Relaxed structures: Hf2SnSb3

In Hf2SnSb3, a fraction x of the Sb atoms was replaced by Bi. Every composition used one cell of 12 atoms with 6 of these sites, and the atoms and the lattice relaxed.

Hf2SnSb3 (P-4m2), relaxed in r2SCAN (our DFT code):
{"group": "P-4m2", "cell": {"a": 4.057, "c": 8.683}, "sites": [["Hf", "2g", 0, 0.5, 0.7328], ["Sb", "1b", 0.5, 0.5, 0], ["Sb", "2g", 0, 0.5, 0.3849], ["Sn", "1a", 0, 0, 0]]}

Hf2SnSb3 (P-4m2), relaxed in PBEsol (our DFT code):
{"group": "P-4m2", "cell": {"a": 4.025, "c": 8.579}, "sites": [["Hf", "2g", 0, 0.5, 0.734], ["Sb", "1b", 0.5, 0.5, 0], ["Sb", "2g", 0, 0.5, 0.3844], ["Sn", "1a", 0, 0, 0]]}

Hf2SnSb3 (P-4m2), relaxed in BEEF-vdW (VASP):
{"group": "P-4m2", "cell": {"a": 4.093, "c": 8.702}, "sites": [["Hf", "2g", 0, 0.5, 0.7333], ["Sb", "1b", 0.5, 0.5, 0], ["Sb", "2g", 0, 0.5, 0.3837], ["Sn", "1a", 0, 0, 0]]}

Hf2SnSb3 (P-4m2), relaxed in AM05 (VASP):
{"group": "P-4m2", "cell": {"a": 4.021, "c": 8.562}, "sites": [["Hf", "2g", 0, 0.5, 0.7342], ["Sb", "1b", 0.5, 0.5, 0], ["Sb", "2g", 0, 0.5, 0.3842], ["Sn", "1a", 0, 0, 0]]}

Hf2SnSb3 (P-4m2), relaxed in HSE06 (our DFT code):
{"group": "P-4m2", "cell": {"a": 4.042, "c": 8.674}, "sites": [["Hf", "2g", 0, 0.5, 0.7325], ["Sb", "1b", 0.5, 0.5, 0], ["Sb", "2g", 0, 0.5, 0.3857], ["Sn", "1a", 0, 0, 0]]}

Hf2SnSb3 (P-4m2), relaxed in HSE03 (our DFT code):
{"group": "P-4m2", "cell": {"a": 4.048, "c": 8.679}, "sites": [["Hf", "2g", 0, 0.5, 0.7326], ["Sb", "1b", 0.5, 0.5, 0], ["Sb", "2g", 0, 0.5, 0.3854], ["Sn", "1a", 0, 0, 0]]}

Hf2SnBiSb2 (Cm), relaxed in PBEsol (our DFT code):
{"group": "Cm", "cell": {"a": 8.148, "b": 8.147, "c": 9.54, "beta": 115.26}, "sites": [["Bi", "2a", 0.4448, 0, 0.3836], ["Bi", "2a", 0.4995, 0, 0.9999], ["Hf", "2a", 0.1111, 0, 0.7312], ["Hf", "2a", 0.1223, 0.5, 0.735], ["Hf", "4b", 0.1332, 0.2453, 0.2667], ["Sb", "2a", 0.0002, 0, 0], ["Sb", "2a", 0.439, 0.5, 0.3832], ["Sb", "4b", 0.3086, 0.2474, 0.617], ["Sn", "4b", 0.2497, 0.2501, 0.9998]]}

Hf2SnBiSb2 (Cm), relaxed in BEEF-vdW (VASP):
{"group": "Cm", "cell": {"a": 8.301, "b": 8.298, "c": 9.689, "beta": 115.35}, "sites": [["Bi", "2a", 0.0003, 0, 0.0002], ["Bi", "2a", 0.0553, 0, 0.6172], ["Hf", "2a", 0.377, 0.5, 0.2651], ["Hf", "2a", 0.39, 0, 0.2697], ["Hf", "4b", 0.3667, 0.2446, 0.7328], ["Sb", "2a", 0.062, 0.5, 0.6179], ["Sb", "2a", 0.4999, 0, 0], ["Sb", "4b", 0.1909, 0.247, 0.382], ["Sn", "4b", 0.2502, 0.2498, 0.0002]]}

Hf2SnBiSb2 (Cm), relaxed in HSE06 (our DFT code):
{"group": "Cm", "cell": {"a": 8.179, "b": 8.177, "c": 9.633, "beta": 115.12}, "sites": [["Bi", "2a", 0.0001, 0, 0.0001], ["Bi", "2a", 0.055, 0, 0.615], ["Hf", "2a", 0.3788, 0.5, 0.2663], ["Hf", "2a", 0.3892, 0, 0.2703], ["Hf", "4b", 0.3661, 0.2459, 0.7319], ["Sb", "2a", 0.06, 0.5, 0.6154], ["Sb", "2a", 0.5, 0, 0.9999], ["Sb", "4b", 0.1921, 0.2477, 0.3844], ["Sn", "4b", 0.2502, 0.2498, 0.0001]]}

Hf2SnBiSb2 (Cm), relaxed in HSE03 (our DFT code):
{"group": "Cm", "cell": {"a": 8.192, "b": 8.19, "c": 9.64, "beta": 115.14}, "sites": [["Bi", "2a", 0.0002, 0, 0.0001], ["Bi", "2a", 0.055, 0, 0.6153], ["Hf", "2a", 0.3787, 0.5, 0.2661], ["Hf", "2a", 0.3892, 0, 0.2702], ["Hf", "4b", 0.3661, 0.2458, 0.732], ["Sb", "2a", 0, 0.5, 0.9999], ["Sb", "2a", 0.0602, 0.5, 0.6157], ["Sb", "4b", 0.192, 0.2476, 0.3841], ["Sn", "4b", 0.2502, 0.2498, 0.0001]]}

Hf4Sn2Bi3Sb3 (Fmm2), relaxed in PBEsol (our DFT code):
{"group": "Fmm2", "cell": {"a": 8.203, "b": 8.206, "c": 17.322}, "sites": [["Bi", "4a", 0, 0, 0.5586], ["Bi", "8c", 0, 0.2496, 0.7501], ["Hf", "4a", 0, 0, 0.3839], ["Hf", "4a", 0, 0, 0.886], ["Hf", "8b", 0.25, 0.25, 0.115], ["Sb", "4a", 0, 0, 0.0588], ["Sb", "8b", 0.25, 0.25, 0.4412], ["Sn", "8d", 0.2498, 0, 0.2501]]}

Hf4Sn2Bi3Sb3 (Fmm2), relaxed in BEEF-vdW (VASP):
{"group": "Fmm2", "cell": {"a": 8.361, "b": 8.366, "c": 17.594}, "sites": [["Bi", "4a", 0, 0, 0.5591], ["Bi", "8c", 0, 0.2493, 0.7501], ["Hf", "4a", 0, 0, 0.3842], ["Hf", "4a", 0, 0, 0.8868], ["Hf", "8b", 0.25, 0.25, 0.1145], ["Sb", "4a", 0, 0, 0.0594], ["Sb", "8b", 0.25, 0.25, 0.4407], ["Sn", "8d", 0.2495, 0, 0.2501]]}

Hf4Sn2Bi3Sb3 (Fmm2), relaxed in AM05 (VASP):
{"group": "Fmm2", "cell": {"a": 8.194, "b": 8.198, "c": 17.305}, "sites": [["Bi", "4a", 0, 0, 0.5585], ["Bi", "8c", 0, 0.2495, 0.7501], ["Hf", "4a", 0, 0, 0.3839], ["Hf", "4a", 0, 0, 0.886], ["Hf", "8b", 0.25, 0.25, 0.1151], ["Sb", "4a", 0, 0, 0.0588], ["Sb", "8b", 0.25, 0.25, 0.4412], ["Sn", "8d", 0.2497, 0, 0.2501]]}

Hf4Sn2Bi3Sb3 (Fmm2), relaxed in r2SCAN+SOC (our DFT code):
{"group": "Fmm2", "cell": {"a": 8.267, "b": 8.275, "c": 17.503}, "sites": [["Bi", "4a", 0, 0, 0.5585], ["Bi", "8c", 0, 0.2495, 0.7501], ["Hf", "4a", 0, 0, 0.3845], ["Hf", "4a", 0, 0, 0.8866], ["Hf", "8b", 0.25, 0.25, 0.1145], ["Sb", "4a", 0, 0, 0.0583], ["Sb", "8b", 0.25, 0.25, 0.4415], ["Sn", "8d", 0.2496, 0, 0.25]]}

Hf4Sn2Bi3Sb3 (Fmm2), relaxed in HSE06 (our DFT code):
{"group": "Fmm2", "cell": {"a": 8.232, "b": 8.234, "c": 17.527}, "sites": [["Bi", "4a", 0, 0, 0.5578], ["Bi", "8c", 0, 0.2495, 0.75], ["Hf", "4a", 0, 0, 0.3846], ["Hf", "4a", 0, 0, 0.8868], ["Hf", "8b", 0.25, 0.25, 0.1143], ["Sb", "4a", 0, 0, 0.058], ["Sb", "8b", 0.25, 0.25, 0.442], ["Sn", "8d", 0.2497, 0, 0.2501]]}

Hf4Sn2Bi3Sb3 (Fmm2), relaxed in HSE03 (our DFT code):
{"group": "Fmm2", "cell": {"a": 8.246, "b": 8.248, "c": 17.534}, "sites": [["Bi", "4a", 0, 0, 0.558], ["Bi", "8c", 0, 0.2495, 0.75], ["Hf", "4a", 0, 0, 0.3845], ["Hf", "4a", 0, 0, 0.8868], ["Hf", "8b", 0.25, 0.25, 0.1144], ["Sb", "4a", 0, 0, 0.0582], ["Sb", "8b", 0.25, 0.25, 0.4418], ["Sn", "8d", 0.2497, 0, 0.2501]]}

Hf4Sn2Bi5Sb (Fmm2), relaxed in PBEsol (our DFT code):
{"group": "Fmm2", "cell": {"a": 8.281, "b": 8.286, "c": 17.383}, "sites": [["Bi", "4a", 0, 0, 0.4404], ["Bi", "8b", 0.25, 0.25, 0.0594], ["Bi", "8d", 0.2498, 0, 0.2501], ["Hf", "4a", 0, 0, 0.1163], ["Hf", "4a", 0, 0, 0.6183], ["Hf", "8b", 0.25, 0.25, 0.3827], ["Sb", "4a", 0, 0, 0.9403], ["Sn", "8c", 0, 0.25, 0.25]]}

Hf4Sn2Bi5Sb (Fmm2), relaxed in BEEF-vdW (VASP):
{"group": "Fmm2", "cell": {"a": 8.451, "b": 8.46, "c": 17.664}, "sites": [["Bi", "4a", 0, 0, 0.4399], ["Bi", "8b", 0.25, 0.25, 0.06], ["Bi", "8d", 0.2492, 0, 0.2501], ["Hf", "4a", 0, 0, 0.116], ["Hf", "4a", 0, 0, 0.6185], ["Hf", "8b", 0.25, 0.25, 0.3828], ["Sb", "4a", 0, 0, 0.9397], ["Sn", "8c", 0, 0.2495, 0.75]]}

Hf4Sn2Bi5Sb (Fmm2), relaxed in HSE06 (our DFT code):
{"group": "Fmm2", "cell": {"a": 8.304, "b": 8.308, "c": 17.593}, "sites": [["Bi", "4a", 0, 0, 0.4413], ["Bi", "8b", 0.25, 0.25, 0.0586], ["Bi", "8d", 0.2495, 0, 0.2501], ["Hf", "4a", 0, 0, 0.1155], ["Hf", "4a", 0, 0, 0.6176], ["Hf", "8b", 0.25, 0.25, 0.3835], ["Sb", "4a", 0, 0, 0.9412], ["Sn", "8c", 0, 0.2497, 0.7501]]}

Hf4Sn2Bi5Sb (Fmm2), relaxed in HSE03 (our DFT code):
{"group": "Fmm2", "cell": {"a": 8.32, "b": 8.323, "c": 17.6}, "sites": [["Bi", "4a", 0, 0, 0.4411], ["Bi", "8b", 0.25, 0.25, 0.0588], ["Bi", "8d", 0.2495, 0, 0.25], ["Hf", "4a", 0, 0, 0.1155], ["Hf", "4a", 0, 0, 0.6177], ["Hf", "8b", 0.25, 0.25, 0.3834], ["Sb", "4a", 0, 0, 0.941], ["Sn", "8c", 0, 0.2498, 0.7501]]}

Hf2SnBi3 (P-4m2), relaxed in r2SCAN (our DFT code):
{"group": "P-4m2", "cell": {"a": 4.19, "c": 8.82}, "sites": [["Bi", "1b", 0.5, 0.5, 0], ["Bi", "2g", 0, 0.5, 0.381], ["Hf", "2g", 0, 0.5, 0.7358], ["Sn", "1a", 0, 0, 0]]}

Hf2SnBi3 (P-4m2), relaxed in PBEsol (our DFT code):
{"group": "P-4m2", "cell": {"a": 4.162, "c": 8.709}, "sites": [["Bi", "1b", 0.5, 0.5, 0], ["Bi", "2g", 0, 0.5, 0.3802], ["Hf", "2g", 0, 0.5, 0.7368], ["Sn", "1a", 0, 0, 0]]}

Hf2SnBi3 (P-4m2), relaxed in BEEF-vdW (VASP):
{"group": "P-4m2", "cell": {"a": 4.251, "c": 8.854}, "sites": [["Bi", "1b", 0.5, 0.5, 0], ["Bi", "2g", 0, 0.5, 0.379], ["Hf", "2g", 0, 0.5, 0.7371], ["Sn", "1a", 0, 0, 0]]}

Hf2SnBi3 (P-4m2), relaxed in AM05 (VASP):
{"group": "P-4m2", "cell": {"a": 4.16, "c": 8.703}, "sites": [["Bi", "1b", 0.5, 0.5, 0], ["Bi", "2g", 0, 0.5, 0.3801], ["Hf", "2g", 0, 0.5, 0.7372], ["Sn", "1a", 0, 0, 0]]}

Hf2SnBi3 (P-4m2), relaxed in r2SCAN+SOC (our DFT code):
{"group": "P-4m2", "cell": {"a": 4.195, "c": 8.786}, "sites": [["Bi", "1b", 0.5, 0.5, 0], ["Bi", "2g", 0, 0.5, 0.3801], ["Hf", "2g", 0, 0.5, 0.7369], ["Sn", "1a", 0, 0, 0]]}

Hf2SnBi3 (P-4m2), relaxed in HSE06 (our DFT code):
{"group": "P-4m2", "cell": {"a": 4.172, "c": 8.814}, "sites": [["Bi", "1b", 0.5, 0.5, 0], ["Bi", "2g", 0, 0.5, 0.3817], ["Hf", "2g", 0, 0.5, 0.7353], ["Sn", "1a", 0, 0, 0]]}

Hf2SnBi3 (P-4m2), relaxed in HSE03 (our DFT code):
{"group": "P-4m2", "cell": {"a": 4.18, "c": 8.817}, "sites": [["Bi", "1b", 0.5, 0.5, 0], ["Bi", "2g", 0, 0.5, 0.3813], ["Hf", "2g", 0, 0.5, 0.7355], ["Sn", "1a", 0, 0, 0]]}
